Relaxed structures from a DFT study of Ag on Cd's site at the I2 stacking fault on (0001) in CdS (P63mc)

They can include metastable forms and reference structures, such as a clean host or a free molecule. Learned potentials proposed many of the starting structures, and made any amorphous part.

A guest at one site (AgCd95S96, charge -1), relaxed in r2SCAN:
192
Lattice="12.4917 -7.2121 0 0 14.4242 0 -2.082 -1.202 27.0713" pbc="T T T"
Ag 0 0 0.026
Cd 8.328 0.001 0.001
Cd 4.164 7.213 0.001
S 6.242 -3.603 2.549
S 10.405 -3.609 2.546
S 4.164 0.007 2.546
S 2.087 3.603 2.546
S 6.25 3.609 2.549
S 10.415 3.604 2.546
S 0 7.209 2.549
S 8.328 7.219 2.546
S 2.077 10.816 2.546
S 0 0.001 2.576
S 8.328 0.001 2.555
S 4.164 7.213 2.555
Cd 10.438 -6.026 3.364
Cd 4.152 -2.397 3.358
Cd 8.331 -2.409 3.368
Cd 2.054 1.186 3.364
Cd 6.24 1.202 3.368
Cd 10.413 1.208 3.368
Cd 0 4.795 3.358
Cd 4.161 4.803 3.368
Cd 8.339 4.815 3.358
Cd 2.079 8.42 3.368
Cd 6.252 8.415 3.368
Cd 0 12.054 3.364
S 10.401 -6.004 5.938
S 4.164 -2.403 5.923
S 8.327 -2.403 5.929
S 2.091 1.208 5.938
S 6.247 1.203 5.928
S 10.41 1.201 5.929
S 0 4.809 5.923
S 4.165 4.809 5.929
S 8.328 4.809 5.923
S 2.082 8.414 5.928
S 6.245 8.415 5.929
S 0 12.011 5.938
Cd 6.244 -3.604 6.749
Cd 0 0.001 6.727
Cd 6.248 3.608 6.749
Cd 0 7.211 6.749
Cd 10.411 -3.604 6.752
Cd 4.164 -0.001 6.752
Cd 8.328 0.001 6.751
Cd 2.081 3.608 6.753
Cd 10.409 3.607 6.752
Cd 4.164 7.213 6.751
Cd 8.328 7.211 6.752
Cd 2.083 10.819 6.752
S 6.246 -3.605 9.307
S 10.41 -3.602 9.311
S 0 0.001 9.297
S 4.166 -0.001 9.311
S 8.328 0.001 9.308
S 2.081 3.609 9.311
S 6.245 3.606 9.307
S 10.407 3.606 9.31
S 0 7.213 9.307
S 4.164 7.213 9.308
S 8.326 7.211 9.31
S 2.085 10.818 9.311
Cd 10.413 -6.011 10.128
Cd 4.165 -2.404 10.138
Cd 8.327 -2.403 10.136
Cd 2.079 1.201 10.128
Cd 6.246 1.203 10.136
Cd 10.41 1.202 10.136
Cd 0 4.81 10.138
Cd 4.164 4.809 10.136
Cd 8.326 4.808 10.137
Cd 2.082 8.414 10.136
Cd 6.246 8.415 10.136
Cd 0 12.024 10.128
S 10.41 -6.009 12.684
S 4.165 -2.404 12.691
S 8.327 -2.403 12.69
S 2.081 1.202 12.684
S 6.246 1.203 12.69
S 10.41 1.203 12.689
S 0 4.81 12.691
S 4.164 4.809 12.69
S 8.327 4.808 12.69
S 2.082 8.414 12.69
S 6.246 8.415 12.689
S 0.001 12.021 12.684
Cd 8.329 -4.808 13.525
Cd 2.081 -1.201 13.525
Cd 6.246 -1.201 13.53
Cd 10.409 -1.201 13.528
Cd 0 2.404 13.525
Cd 4.162 2.403 13.526
Cd 8.328 2.404 13.528
Cd 2.082 6.011 13.53
Cd 6.245 6.011 13.528
Cd 10.411 6.012 13.522
Cd 0 9.618 13.525
Cd 4.164 9.616 13.528
S 8.328 -4.807 16.074
S 2.082 -1.201 16.073
S 6.246 -1.201 16.078
S 10.409 -1.2 16.076
S 0 2.405 16.073
S 4.162 2.404 16.074
S 8.327 2.404 16.076
S 2.082 6.011 16.078
S 6.244 6.011 16.076
S 10.41 6.011 16.07
S 0 9.616 16.074
S 4.165 9.616 16.076
Cd 6.246 -3.606 16.924
Cd 10.41 -3.605 16.92
Cd -0.001 0 16.919
Cd 4.163 0.001 16.923
Cd 8.328 0 16.925
Cd 2.082 3.606 16.924
Cd 6.244 3.606 16.921
Cd 10.41 3.608 16.919
Cd 0 7.213 16.924
Cd 4.164 7.213 16.925
Cd 8.329 7.212 16.919
Cd 2.082 10.819 16.92
S 6.245 -3.605 19.466
S 10.41 -3.604 19.462
S -0.001 0 19.458
S 4.164 0.001 19.466
S 8.328 0 19.467
S 2.083 3.607 19.466
S 6.244 3.606 19.462
S 10.41 3.607 19.459
S -0.001 7.212 19.466
S 4.163 7.214 19.467
S 8.328 7.212 19.459
S 2.083 10.818 19.462
Cd 8.329 -4.809 20.312
Cd 2.079 -1.201 20.312
Cd 6.245 -1.202 20.316
Cd 10.41 -1.203 20.318
Cd -0.001 2.403 20.312
Cd 4.164 2.405 20.318
Cd 8.329 2.407 20.312
Cd 2.081 6.01 20.316
Cd 6.248 6.01 20.312
Cd 10.41 6.011 20.319
Cd -0.001 9.619 20.312
Cd 4.163 9.617 20.318
S 8.33 -4.808 22.847
S 2.08 -1.203 22.846
S -0.002 2.404 22.847
S 8.327 2.407 22.846
S 6.247 6.009 22.847
S 10.41 6.011 22.844
S 0 9.619 22.847
S 6.246 -1.201 22.855
S 10.41 -1.201 22.857
S 4.164 2.404 22.858
S 2.082 6.011 22.855
S 4.164 9.617 22.857
Cd 6.253 -3.609 23.701
Cd 10.41 -3.611 23.705
Cd -0.006 -0.003 23.732
Cd 4.157 -0.004 23.701
Cd 8.328 0.009 23.7
Cd 2.075 3.603 23.701
Cd 6.25 3.609 23.705
Cd 10.41 3.614 23.732
Cd 0 7.221 23.701
Cd 4.171 7.209 23.7
Cd 8.334 7.209 23.732
Cd 2.077 10.821 23.705
S 6.245 -3.6 26.242
S 10.41 -3.607 26.246
S 0 0 26.234
S 4.169 -0.001 26.242
S 8.323 -0.003 26.242
S 2.083 3.612 26.242
S 6.247 3.607 26.246
S 10.41 3.607 26.234
S 0.004 7.209 26.242
S 4.158 7.211 26.242
S 8.328 7.213 26.234
S 2.08 10.82 26.246
Cd 4.162 -4.807 27.062
Cd 8.327 -4.85 27.053
Cd 2.046 -1.18 27.053
Cd 0.001 2.362 27.053
Cd 4.165 2.406 27.062
Cd 8.365 2.425 27.053
Cd -2.082 6.009 27.062
Cd 6.282 6.032 27.053
Cd -0.037 9.637 27.053
